Relaxed structures: amorphous Al66Ca34 oxide

A learned potential made each cell by melting and quenching, and DFT then relaxed it at 0 K.

A cell of the glass, with its volume free (Al28Ca14O56), relaxed in r2SCAN+rVV10:
98
Lattice="10.8202 0 0 0 10.8202 0 0 0 10.8202" pbc="T T T"
Ca 4.712 7.613 0.241
Ca 3.119 0.088 0.407
O 8.45 0.511 0.417
O 6.776 6.652 0.413
O 2.249 6.998 0.455
O 8.753 3.507 0.689
O 2.209 2.483 0.794
Al 2.03 5.298 0.854
O 5.038 9.66 0.891
O 0.394 4.77 1.123
Al 8.56 1.902 1.387
Al 5.763 2.314 1.361
Ca 0.78 8.434 1.562
O 4.872 3.779 1.685
O 4.412 1.338 1.882
Al 3.329 2.803 2.12
O 1.433 10.56 2.125
Al 6.814 6.773 2.198
O 8.804 6.953 2.163
O 7.084 1.892 2.415
O 4.896 6.721 2.379
O 9.885 1.669 2.527
O 2.683 4.749 2.45
O 9.682 9.531 2.665
Ca 0.541 3.288 2.829
Al 10.619 0.134 2.885
Al 5.01 5.041 2.903
Ca 5.675 10.533 2.887
O 0.643 6.598 3.091
O 6.853 8.406 3.147
O 6.802 5.268 3.154
Al 8.592 8.39 3.322
Al 9.817 6.181 3.47
O 2.5 2.113 3.558
Al 2.176 0.36 3.656
Al 1.994 5.738 3.857
Ca 7.629 3.376 4.048
O 3.482 10.123 4.136
O 9.59 4.564 4.234
Ca 4.608 7.915 4.349
O 4.524 4.4 4.449
O 0.589 0.276 4.465
O 9.209 7.411 4.631
O 1.298 4.427 4.837
O 2.776 6.931 4.773
O 5.69 10.775 5.334
Ca 2.845 3.064 5.729
Al 10.623 4.255 5.74
O 7.996 1.841 5.786
Al 4.043 10.407 5.807
Al 5.126 5.073 5.957
O 6.733 4.292 6.133
Ca 7.992 6.279 6.083
O 5.602 6.768 6.239
Ca 10.174 0.311 6.393
Al 6.955 0.515 6.363
Ca 1.577 7.981 6.383
O 3.202 0.897 6.564
O 3.815 8.846 6.591
O 10.685 2.756 6.666
O 10.101 5.504 6.793
O 7.991 9.997 6.752
O 3.739 4.764 6.92
Al 7.402 2.972 7.048
O 0.737 9.741 7.417
Al 4.775 7.714 7.549
O 6.313 1.686 7.665
O 8.64 7.363 7.977
Al 7.687 8.826 8.009
Al 3.016 1.157 8.259
Al 9.965 2.619 8.295
O 8.423 3.487 8.338
Al 10.087 6.36 8.296
O 2.855 2.911 8.437
O 5.989 8.582 8.435
O 0.895 6.988 8.497
O 9.719 0.923 8.614
Al 3.665 4.675 8.66
O 3.796 6.721 8.771
O 5.286 4.053 9.042
Al 5.424 2.304 9.098
Al 1.08 9.979 9.094
O 4.396 0.881 9.309
O 1.693 0.849 9.38
Al 2.253 7.351 9.515
O 8.142 9.487 9.539
O 0.137 3.285 9.598
O 2.502 9.083 9.68
O 9.502 5.709 9.85
Al 1.835 2.877 9.941
Al 9.356 10.673 9.945
O 2.561 4.649 10.112
Ca 7.201 4.589 10.152
Ca 6.283 10.547 10.163
O 10.696 9.58 10.363
O 6.349 2.181 10.573
Al 10.087 4.327 10.745
Ca 8.686 7.644 10.697

A cell of the glass, with its volume free (Al28Ca15O57), relaxed in r2SCAN+rVV10:
100
Lattice="10.8864 0 0 0 10.8864 0 0 0 10.8864" pbc="T T T"
O 8.513 0.342 0.136
Al 8.279 4.801 0.091
O 7.795 6.456 0.102
O 3.787 4.066 0.208
O 2.7 8.915 0.193
Al 2.026 10.51 0.217
Al 8.922 7.735 0.406
O 6.86 3.913 0.588
O 4.388 6.838 0.727
O 0.332 10.105 0.655
Al 0.04 5.523 0.807
O 9.693 4.273 0.98
Al 4.023 8.481 1.229
O 2.817 0.671 1.343
Al 3.469 5.442 1.251
O 5.489 9.398 1.317
O 1.674 5.623 1.459
O 10.161 6.989 1.456
O 8.19 8.718 1.63
Ca 1.238 8.032 1.834
O 0.667 2.067 1.874
Al 6.92 3.418 2.309
O 8.284 2.321 2.364
O 5.419 2.62 2.437
Al 6.759 9.225 2.459
Al 10.075 2.61 2.645
Ca 9.875 10.035 2.576
Al 2.082 1.333 2.766
O 3.3 8.462 2.829
O 3.898 5.173 2.95
Ca 8.301 6.615 3.201
Al 4.311 3.495 3.417
O 2.718 2.801 3.455
O 7.309 10.596 3.469
O 7.088 4.667 3.567
O 10.33 3.96 3.691
Ca 1.49 4.723 3.686
O 0.789 9.17 3.705
O 9.871 1.051 3.789
Al 8.105 1.259 3.783
O 6.576 8.166 3.833
Al 2.484 9.418 4.115
O 2.367 0.299 4.214
Ca 4.599 7.043 4.16
O 9.173 8.721 4.398
Al 7.615 9.448 4.927
O 7.494 2.34 5.011
O 4.84 3.481 5.097
O 0.397 6.421 5.053
Al 6.449 4.165 5.206
O 3.229 8.523 5.445
O 8.51 6.496 5.494
Al 9.982 7.538 5.483
Ca 10.788 10.521 5.526
Ca 2.896 2.182 5.726
Ca 9.422 4.19 5.654
O 2.136 4.328 5.849
O 5.74 5.897 5.754
O 8.367 10.782 5.92
Al 1.152 5.611 6.437
Al 7.012 6.948 6.356
O 6.713 8.787 6.399
Al 8.013 1.538 6.499
O 7.366 4.097 6.745
O 10.272 8.496 6.897
O 1.386 0.933 7.061
O 9.58 2.165 7.058
Ca 4.08 4.773 7.129
Al 3.025 8.061 7.118
O 10.632 5.116 7.349
O 2.212 6.549 7.448
O 3.971 2.633 7.691
Al 5.503 9.364 7.74
O 6.904 1.33 7.819
O 4.398 10.832 7.792
O 4.587 7.892 7.881
Al 0.061 1.571 8.049
O 7.392 6.68 8.045
O 2.053 9.231 7.958
Ca 8.502 9.375 7.993
Al 2.545 10.878 8.089
Al 5.197 1.572 8.234
Al 7.286 4.949 8.236
Ca 0.508 7.724 8.706
O 10.059 0.253 8.84
Al 10.447 4.478 8.929
O 5.774 4.757 9.128
O 0.235 2.885 9.231
O 6.492 9.424 9.167
O 8.629 4.309 9.28
Ca 8.424 1.951 9.492
O 2.128 0.601 9.659
Ca 5.846 7.163 9.768
O 5.543 1.957 9.948
O 0.141 5.751 9.97
O 9.559 8.661 9.956
Al 9.893 10.37 10.411
Al 5.365 3.632 10.459
Ca 6.299 0.03 10.84
Ca 2.024 2.55 10.831

A cell of the glass, with its volume free (Al28Ca14O56), relaxed in r2SCAN+rVV10:
98
Lattice="10.7271 0 0 0 10.7271 0 0 0 10.7271" pbc="T T T"
O 1.298 0.036 0.111
O 0.343 2.462 0.054
Ca 2.274 8.831 0.093
Al 4.596 0.954 0.155
O 6.911 3.426 0.215
Ca 0.162 4.637 0.203
Al 1.792 1.652 0.459
Al 3.484 6.207 0.55
O 4.168 10.026 0.625
O 4.162 4.574 0.655
O 1.768 6.161 0.95
O 10.127 9.07 1.152
Ca 9.868 0.898 1.387
O 7.574 0.202 1.502
Al 6.902 6.516 1.54
O 7.42 8.128 1.543
O 4.015 7.417 1.71
O 4.836 1.409 1.859
Al 7.666 3.627 1.876
O 8.234 5.352 1.917
O 2.075 1.988 2.178
Al 4.465 10.44 2.339
O 8.948 2.629 2.47
Ca 4.042 3.408 2.543
Al 7.305 9.532 2.509
Al 1.678 6.167 2.706
Al 10.596 8.839 2.79
O 0.238 5.182 2.957
O 5.984 6.139 3.06
O 6.459 3.575 3.222
Al 9.389 5.862 3.194
O 1.415 7.922 3.162
Al 4.366 6.815 3.3
O 5.788 9.901 3.303
O 0.299 10.515 3.295
Al 1.762 0.795 3.405
O 3.036 10.299 3.395
O 3.147 5.476 3.462
O 9.574 7.559 3.606
Ca 7.261 1.385 3.793
O 8.39 9.82 3.905
Ca 10.414 3.252 4.208
Al 6.821 5.059 4.235
Al 2.519 8.813 4.278
O 8.614 5.021 4.516
O 3.973 7.933 4.579
O 1.482 1.748 4.84
Al 8.514 8.32 4.846
O 7.046 7.497 5.167
O 8.968 2.083 5.465
Ca 10.33 0.049 5.57
Ca 5.568 9.485 5.631
O 1.611 9.319 5.685
O 6.502 0.897 5.898
O 6.234 5.093 5.868
O 9.397 8.705 6.284
Al 1.703 2.249 6.517
O 0.627 3.652 6.545
Al 7.939 1.421 6.718
Ca 8.551 4.331 6.722
Ca 4.223 4.925 6.655
Al 6.588 6.919 6.796
O 4.034 10.59 6.827
Al 2.431 10.113 7.079
O 2.261 6.146 7.216
Ca 0.469 7.835 7.227
O 1.267 0.733 7.341
O 3.184 2.849 7.287
O 4.878 7.038 7.383
O 8.904 0.225 7.506
O 6.911 8.651 7.51
Ca 5.188 1.551 7.626
Al 1.053 4.916 7.698
O 10.311 5.86 7.804
O 7.429 2.629 7.904
Al 8.538 9.261 7.878
O 7.625 6.103 7.963
Al 3.296 7.29 8.1
O 2.356 8.788 8.254
O 4.851 4.017 8.851
O 10.039 8.901 8.899
Al 8.984 5.869 9
Ca 10.612 0.602 9.123
Al 3.209 3.374 9.053
O 1.771 4.328 9.189
O 9.111 4.173 9.409
Ca 5.888 8.061 9.548
Al 8.013 2.857 9.565
O 5.909 0.805 9.762
O 3.655 7.089 9.786
O 7.829 9.348 9.863
O 8.665 1.34 10.117
O 3.291 1.984 10.19
Al 5.601 4.539 10.352
O 9.372 6.708 10.441
Al 7.393 0.205 10.488
Al 9.287 8.435 10.497
O 6.257 6.117 10.7

A cell of the glass, with its volume free (Al28Ca15O57), relaxed in r2SCAN+rVV10:
100
Lattice="10.9006 0 0 0 10.9006 0 0 0 10.9006" pbc="T T T"
Ca 8.846 10.76 0.161
O 7.372 6.515 0.346
Ca 0.37 7.047 0.443
Al 1.562 9.9 0.466
Al 2.632 4.65 0.554
O 2.491 8.393 0.597
O 9.716 1.998 0.739
O 6.972 3.604 0.808
Al 6.904 8.172 0.864
O 1.41 3.25 1.02
O 10.872 9.464 1.168
O 4.097 3.92 1.329
Ca 4.584 10.454 1.308
O 2.38 0.111 1.537
O 1.758 5.789 1.575
O 8.145 9.139 1.663
Al 5.613 3.184 1.832
Al 10.841 2.805 1.856
O 5.518 8.311 1.97
Ca 3.667 6.927 2.124
O 5.249 1.51 2.24
Ca 8.319 5.252 2.167
O 9.928 6.965 2.156
Al 9.685 8.677 2.299
Ca 2.875 2.163 2.5
O 10.021 3.914 3.005
O 0.476 1.797 3.205
O 6.287 3.765 3.384
Ca 1.148 10.607 3.431
Ca 0.595 5.832 3.496
O 9.925 9.558 3.808
Ca 6.528 1.628 4.141
O 2.481 7.397 4.141
O 7.511 6.185 4.154
Ca 6.078 8.187 4.245
Al 10.162 2.648 4.297
O 4.793 6.06 4.291
O 3.494 10.301 4.342
O 8.881 1.44 4.358
Al 6.182 5.038 4.559
O 2.261 4.714 4.677
Al 8.852 10.635 4.787
O 2.931 1.958 4.876
O 7.111 10.237 4.866
O 10.215 7.019 4.964
Al 3.236 6.093 5.106
Al 2.868 8.849 5.094
Al 8.803 6.114 5.393
O 1.238 9.409 5.45
Al 2.1 3.265 5.615
Al 10.562 8.61 5.592
Al 3.645 0.587 5.694
O 0.359 2.917 5.69
O 9.181 4.422 5.732
O 4.332 8.283 5.924
O 5.308 1.058 6.052
O 6.35 4.556 6.233
O 9.522 9.958 6.236
Al 6.559 10.806 6.489
O 8.048 6.883 6.785
Al 10.299 3.812 6.903
O 3.04 6.272 6.926
O 7.746 1.059 7.045
O 2.932 0.034 7.221
O 2.56 3.67 7.272
Al 6.912 5.728 7.434
Al 4.335 7.43 7.435
O 10.769 8.18 7.351
Ca 0.575 10.349 7.625
Ca 6.455 2.793 7.738
O 0.283 5.176 7.696
O 6.308 9.578 7.665
O 10.016 2.553 8.076
Al 2.072 5.266 8.081
Ca 8.525 8.782 8.082
O 5.57 6.496 8.166
Al 0.011 6.83 8.337
Al 8.868 1.237 8.357
Al 3.246 3.06 8.806
O 7.594 4.897 8.835
O 4.007 8.399 8.893
Al 2.999 0.131 8.999
O 9.589 10.681 8.98
O 4.885 3.317 9.057
O 1.606 6.815 9.165
Al 5.458 9.5 9.183
O 2.338 1.706 9.307
O 9.656 6.991 9.54
O 1.633 10.092 9.633
O 7.873 1.861 9.673
O 2.287 4.345 9.653
Ca 0.479 2.789 9.901
O 4.504 10.789 9.866
Al 8.509 5.777 10.061
Al 3.006 7.53 10.062
Ca 5.595 5.076 10.198
O 6.73 9.139 10.311
O 3.776 6.155 10.81
Al 8.392 2.992 10.886
O 9.397 4.481 10.855

A cell of the glass, with its volume free (Al28Ca14O56), relaxed in r2SCAN+rVV10:
98
Lattice="10.6975 0 0 0 10.6975 0 0 0 10.6975" pbc="T T T"
Al 10.587 6.395 0.014
O 9.637 7.858 0.15
O 7.412 0.715 0.49
Al 1.218 1.018 0.517
Ca 5.871 2.375 0.54
O 9.688 4.945 0.585
Al 5.122 5.428 0.605
O 1.836 10.094 0.642
O 6.716 4.517 0.657
Al 8.991 1.067 1.107
O 1.291 6.725 1.078
O 4.68 8.869 1.241
O 3.566 5.35 1.478
Ca 7.537 9.193 1.723
O 5.908 6.598 1.888
Ca 0.311 8.779 1.878
O 9.477 10.422 2.109
O 1.22 1.556 2.206
O 9.079 2.564 2.19
O 1.087 4.182 2.179
Al 10.011 4.166 2.16
Ca 3.39 10.622 2.349
O 3.717 2.379 2.583
Al 2.242 5.903 2.578
Al 4.878 7.735 2.692
O 6.401 2.652 2.775
Ca 7.005 4.961 2.885
Al 2.135 2.999 3.15
O 9.16 5.31 3.188
O 3.33 7.232 3.349
Al 7.888 1.964 3.448
O 9.255 8.279 3.383
O 1.637 9.871 3.53
O 7.44 0.228 3.59
Al 0.868 0.716 3.749
Al 5.017 2.198 3.734
O 0.771 6.545 3.926
O 5.873 8.591 3.899
Al 9.006 10.014 3.953
O 2.522 4.605 4.11
Al 9.681 6.71 4.104
O 4.854 0.497 4.212
O 10.004 0.658 4.497
O 1.786 1.956 4.633
Al 6.239 10.135 4.777
O 7.993 2.799 4.928
Ca 2.054 8.245 4.95
O 6.365 5.384 4.975
Al 1.196 5.25 5.139
O 5.129 3.012 5.306
O 8.1 9.457 5.454
Ca 4.164 5.227 5.57
Al 6.742 3.799 5.667
O 10.586 4.329 5.669
O 9.12 6.926 5.806
Ca 6.761 7.408 5.772
Ca 3.459 1.193 6.042
Ca 10.037 2.237 6.077
O 0.247 9.07 6.234
O 1.937 6.236 6.419
Al 9.298 8.607 6.459
O 5.753 9.955 6.535
O 2.991 9.642 6.591
O 4.799 7.332 7.078
O 7.598 3.951 7.177
Al 4.467 9.055 7.345
Ca 9.496 5.202 7.439
Al 1.383 9.694 7.412
O 5.001 4.73 7.612
O 1.18 0.666 7.74
O 3.163 2.682 7.74
O 8.581 1.347 7.996
O 8.574 8.638 8.042
Al 1.611 6.676 8.106
Al 7.419 2.669 8.276
O 0.17 3.04 8.306
Al 4.578 6.19 8.438
Al 1.693 2.142 8.481
Al 4.575 3.319 8.545
O 1.558 8.386 8.537
Ca 7.036 10.409 8.56
O 5.852 2.07 8.688
O 0.3 5.982 9.045
O 2.948 6.136 9.06
O 4.644 9.258 9.098
Al 9.7 2.097 9.164
O 8.152 6.091 9.268
Al 8.438 7.791 9.559
O 8.384 3.21 9.674
O 5.242 6.695 10.001
O 2.053 2.149 10.2
O 4.484 3.975 10.178
O 7.13 8.738 10.268
Al 8.137 4.789 10.406
Ca 2.668 8.252 10.437
Al 5.46 8.391 10.393
O 10.238 1.214 10.571
Ca 2.291 4.427 10.607

A cell of the glass, with its volume free (Al28Ca15O57), relaxed in r2SCAN+rVV10:
100
Lattice="10.9054 0 0 0 10.9054 0 0 0 10.9054" pbc="T T T"
O 8.712 3.295 0.11
Al 4.925 3.779 0.333
Ca 10.281 0.183 0.526
Al 3.99 8.538 0.452
O 1.494 10.263 0.535
O 8.533 7.831 0.643
O 7.63 0.693 0.728
O 5.475 7.779 0.831
O 3.593 2.821 0.951
Al 2.005 3.413 1.197
Ca 3.325 0.676 1.473
O 9.831 5.214 1.49
O 5.716 4.72 1.714
O 0.29 8.116 1.702
Al 9.216 3.483 1.796
O 1.742 5.05 1.914
Ca 3.817 6.119 1.94
Al 9.496 8.405 1.998
Al 1.539 9.291 2.016
O 9.862 1.715 2.061
O 3.246 8.607 2.143
Ca 6.89 6.803 2.294
Al 8.181 0.898 2.411
O 9.066 10.072 2.414
O 1.728 2.347 2.589
O 7.766 2.85 2.609
Al 0.176 5.283 2.729
Al 6.371 3.789 3.08
Al 0.147 2.144 3.245
O 1.625 10.506 3.233
O 4.594 10.831 3.223
O 8.829 7.488 3.363
O 10.439 3.792 3.456
O 5.131 2.704 3.637
Al 4.346 9.148 3.603
O 5.833 8.193 3.782
O 7.23 0.523 3.851
O 0.468 6.485 3.991
Al 5.578 1.075 4.122
O 6.896 5.083 4.142
O 3.349 5.837 4.276
Ca 3.142 3.471 4.394
Ca 7.816 9.344 4.371
Al 9.832 7.038 4.718
Al 1.55 0.394 4.751
O 0.123 1.444 4.808
Al 1.851 6.207 5.095
O 3.639 8.809 5.174
O 2.708 1.395 5.572
Ca 5.004 6.851 5.558
Al 7.749 5.063 5.679
O 9.451 5.634 5.684
O 9.698 8.455 5.705
O 5.388 1.138 5.856
Ca 10.366 3.38 5.907
O 1.392 4.711 5.944
O 1.158 10.086 5.964
O 1.619 7.373 6.388
Al 2.457 8.907 6.424
O 8.062 3.487 6.469
O 6.914 6.326 6.528
Al 10.392 9.778 6.541
Al 4.028 1.823 6.683
O 3.789 3.568 6.721
O 9.107 0.058 6.877
Ca 6.97 0.697 7.227
Al 2.3 4.168 7.403
Ca 10.851 6.213 7.571
Ca 1.603 0.708 7.884
O 1.185 2.91 7.908
O 2.953 9.464 8.029
O 3.79 1.067 8.234
Al 8.183 3.537 8.222
Al 6.597 6.346 8.245
O 0.01 9.883 8.211
O 4.865 6.668 8.252
O 6.014 10.14 8.529
Al 9.518 0.196 8.626
O 9.851 4.173 8.583
O 2.143 5.502 8.582
Al 4.331 10.386 8.79
O 8.102 1.811 8.85
O 7.154 4.778 8.864
O 7.719 7.392 9.094
Al 0.101 3.009 9.318
O 10.663 1.287 9.424
Al 3.624 6.193 9.353
O 10.517 7.233 9.579
Ca 1.363 8.894 9.643
O 8.942 9.935 9.838
Al 9.048 8.18 9.857
O 5.924 2.674 10.443
Ca 8.581 5.486 10.443
O 2.875 7.444 10.489
Al 7.5 2.088 10.575
Ca 6.697 9.592 10.62
O 4.211 10.08 10.576
O 3.977 5.114 10.651
O 0.886 3.55 10.774
Ca 1.008 5.896 10.777
